Relaxed structures: I4/mmm MoSi2(001) on I-42d AgGaS2(110)

8 cells of MoSi2(001) on 2 of AgGaS2(110), with [010] along [1-11]; the film is strained by +2.7% and −0.5% in the plane and +0.0% along its normal. The learned potential PET-MAD placed the film on the substrate, for up to three pairs of terminations. DFT then relaxed up to 6 Å on each side of the interface, with the rest of the substrate held and the rest of the film rigid, and the same atoms of each slab alone.

The interface (22 Ag, 22 Ga, 24 Mo, 44 S and 48 Si atoms), relaxed in r2SCAN+rVV10:
160
Lattice="6.56 0 0 -3.0938 12.75 0 0 0 46.08" pbc="T T F"
S 2.85 5.71 6.525
S 1.303 12.085 6.525
S 0.042 2.32 7.179
S -1.504 8.695 7.179
Ag 2.267 3.533 7.498
Ag 0.72 9.908 7.498
Ga 6.098 0.163 7.553
Ga 4.551 6.538 7.553
Ag 1.957 6.259 8.831
Ag 0.41 12.634 8.831
S -0.564 5.521 8.943
S -2.111 11.896 8.943
Ga 5.769 3.246 9.068
Ga 4.222 9.621 9.068
S 3.637 2.438 9.289
S 2.09 8.813 9.289
S 0.32 2.533 10.953
S -1.227 8.908 10.953
Ag 6.537 0.018 11.129
Ga 2.497 3.181 11.113
Ag 4.991 6.393 11.129
Ga 0.95 9.556 11.113
S 2.626 5.462 11.225
S 1.079 11.837 11.225
S 3.425 2.27 12.981
S 1.878 8.645 12.981
Ga 3.28 0 13.134
Ag -0.773 3.188 13.134
Ga 1.733 6.375 13.134
Ag -2.32 9.562 13.134
S -0.439 5.699 13.288
S -1.986 12.074 13.288
S 2.841 5.699 15.008
S 1.294 12.074 15.008
Ga 0 0 15.162
Ag 2.507 3.188 15.162
Ga -1.547 6.375 15.162
Ag 0.96 9.562 15.162
S 0.145 2.27 15.316
S -1.402 8.645 15.316
S -0.629 5.457 17.036
S -2.175 11.832 17.036
Ag 3.28 0 17.189
Ga -0.773 3.188 17.189
Ag 1.733 6.375 17.189
Ga -2.32 9.562 17.189
S 3.615 2.511 17.343
S 2.068 8.886 17.343
S 0.335 2.511 19.063
S -1.212 8.886 19.063
Ag 0 0 19.217
Ga 2.507 3.188 19.217
Ag -1.547 6.375 19.217
Ga 0.96 9.562 19.217
S 2.651 5.457 19.371
S 1.105 11.832 19.371
S 3.425 2.27 21.091
S 1.878 8.645 21.091
Ga 3.28 0 21.244
Ag -0.773 3.188 21.244
Ga 1.733 6.375 21.244
Ag -2.32 9.562 21.244
S -0.439 5.699 21.398
S -1.986 12.074 21.398
Ag 0.67 9.584 23.07
S 1.313 12.049 23.051
Ga -0.002 0.04 23.238
S 2.818 5.761 23.194
Ag 2.779 3.285 23.334
Ga 5.014 6.346 23.299
S 0.397 2.27 23.364
S -1.61 8.628 23.511
Ag -0.072 12.631 25.037
S -0.388 5.426 25.069
S -2.411 11.779 25.155
S 3.997 2.286 25.283
Ga -0.476 3.165 25.266
S 1.62 8.835 25.331
Ga 3.776 9.513 25.267
Ag 1.882 6.365 25.769
S 0.829 2.442 27.122
S -1.761 8.78 27.177
Ga 3.177 3.003 27.259
S 3.512 5.294 27.258
Ga 0.559 9.513 27.263
S 0.736 11.813 27.311
Ag 3.197 12.68 27.305
Ag -0.56 6.413 27.539
Si 3.882 2.408 29.447
Si 3.784 5.526 29.446
Si 0.771 5.627 29.435
Si 0.607 2.488 29.471
Si 0.787 8.771 29.49
Si 4.045 8.84 29.463
Si -2.462 11.961 29.453
Si 0.701 11.991 29.503
Mo 5.524 0.83 30.677
Mo 5.496 4.011 30.743
Mo -0.915 7.192 30.654
Mo 2.386 7.239 30.736
Mo 2.24 0.862 30.763
Mo 2.223 4.016 30.776
Mo -0.909 10.393 30.758
Mo 2.364 10.388 30.773
Si 0.588 2.425 32.015
Si 3.9 2.428 31.997
Si 0.658 5.624 31.974
Si 3.929 5.604 32.007
Si 0.707 8.799 32.003
Si 4.013 8.789 32.01
Si -2.525 11.998 31.977
Si 0.762 11.996 32.023
Si 2.23 0.839 33.306
Si 5.505 0.834 33.3
Si 2.267 4.021 33.314
Si 5.549 4.021 33.301
Si -0.951 7.206 33.298
Si 2.327 7.21 33.305
Si -0.91 10.402 33.308
Si 2.376 10.39 33.304
Mo 0.612 2.428 34.607
Mo 3.892 2.428 34.607
Mo 0.659 5.616 34.607
Mo 3.939 5.616 34.607
Mo 0.705 8.803 34.607
Mo 3.985 8.803 34.607
Mo -2.528 11.991 34.607
Mo 0.752 11.991 34.607
Si 2.229 0.834 35.874
Si 5.509 0.834 35.874
Si 2.276 4.022 35.874
Si 5.555 4.022 35.874
Si -0.958 7.209 35.874
Si 2.322 7.209 35.874
Si -0.911 10.397 35.874
Si 2.369 10.397 35.874
Si 0.612 2.427 37.173
Si 3.892 2.427 37.173
Si 0.658 5.614 37.173
Si 3.938 5.614 37.173
Si 0.705 8.802 37.173
Si 3.985 8.802 37.173
Si -2.528 11.989 37.173
Si 0.752 11.989 37.173
Mo 2.228 0.833 38.43
Mo 5.508 0.833 38.43
Mo 2.274 4.02 38.43
Mo 5.554 4.02 38.43
Mo -0.959 7.208 38.43
Mo 2.321 7.208 38.43
Mo -0.912 10.395 38.43
Mo 2.368 10.395 38.43
Si 0.614 2.425 39.655
Si 3.893 2.425 39.655
Si 0.66 5.613 39.655
Si 3.94 5.613 39.655
Si 0.707 8.8 39.655
Si 3.987 8.8 39.655
Si -2.527 11.988 39.655
Si 0.753 11.988 39.655

The strained slab of I4/mmm MoSi2(001) alone (24 Mo and 48 Si atoms), relaxed in r2SCAN+rVV10:
72
Lattice="6.56 0 0 -3.0938 12.75 0 0 0 24" pbc="T T F"
Si 0.664 2.39 6.947
Si 3.944 2.39 6.947
Si 0.711 5.577 6.947
Si 3.991 5.577 6.947
Si 0.757 8.765 6.947
Si 4.037 8.765 6.947
Si -2.476 11.952 6.947
Si 0.804 11.952 6.947
Mo 2.281 0.796 8.131
Mo 5.561 0.796 8.131
Mo -0.953 3.983 8.131
Mo 2.327 3.983 8.131
Mo -0.906 7.171 8.131
Mo 2.374 7.171 8.131
Mo -0.86 10.358 8.131
Mo 2.42 10.358 8.131
Si 0.664 2.39 9.416
Si 3.944 2.39 9.416
Si 0.711 5.577 9.416
Si 3.99 5.577 9.416
Si 0.757 8.765 9.416
Si 4.037 8.765 9.416
Si -2.476 11.952 9.416
Si 0.804 11.952 9.416
Si 2.28 0.796 10.701
Si 5.56 0.796 10.701
Si -0.953 3.983 10.701
Si 2.327 3.983 10.701
Si -0.907 7.171 10.701
Si 2.373 7.171 10.701
Si -0.86 10.358 10.701
Si 2.42 10.358 10.701
Mo 0.664 2.39 12.003
Mo 3.944 2.39 12.003
Mo 0.71 5.577 12.003
Mo 3.99 5.577 12.003
Mo 0.757 8.765 12.003
Mo 4.037 8.765 12.003
Mo -2.477 11.952 12.003
Mo 0.803 11.952 12.003
Si 2.28 0.796 13.27
Si 5.56 0.796 13.27
Si -0.953 3.983 13.27
Si 2.327 3.983 13.27
Si -0.906 7.171 13.27
Si 2.373 7.171 13.27
Si -0.86 10.358 13.27
Si 2.42 10.358 13.27
Si 0.663 2.388 14.569
Si 3.943 2.388 14.569
Si 0.71 5.576 14.569
Si 3.99 5.576 14.569
Si 0.756 8.763 14.569
Si 4.036 8.763 14.569
Si -2.477 11.951 14.569
Si 0.803 11.951 14.569
Mo 2.279 0.794 15.826
Mo 5.559 0.794 15.826
Mo -0.954 3.982 15.826
Mo 2.326 3.982 15.826
Mo -0.908 7.169 15.826
Mo 2.372 7.169 15.826
Mo -0.861 10.357 15.826
Mo 2.419 10.357 15.826
Si 0.665 2.387 17.051
Si 3.945 2.387 17.051
Si 0.711 5.574 17.051
Si 3.991 5.574 17.051
Si 0.758 8.762 17.051
Si 4.038 8.762 17.051
Si -2.475 11.949 17.051
Si 0.805 11.949 17.051
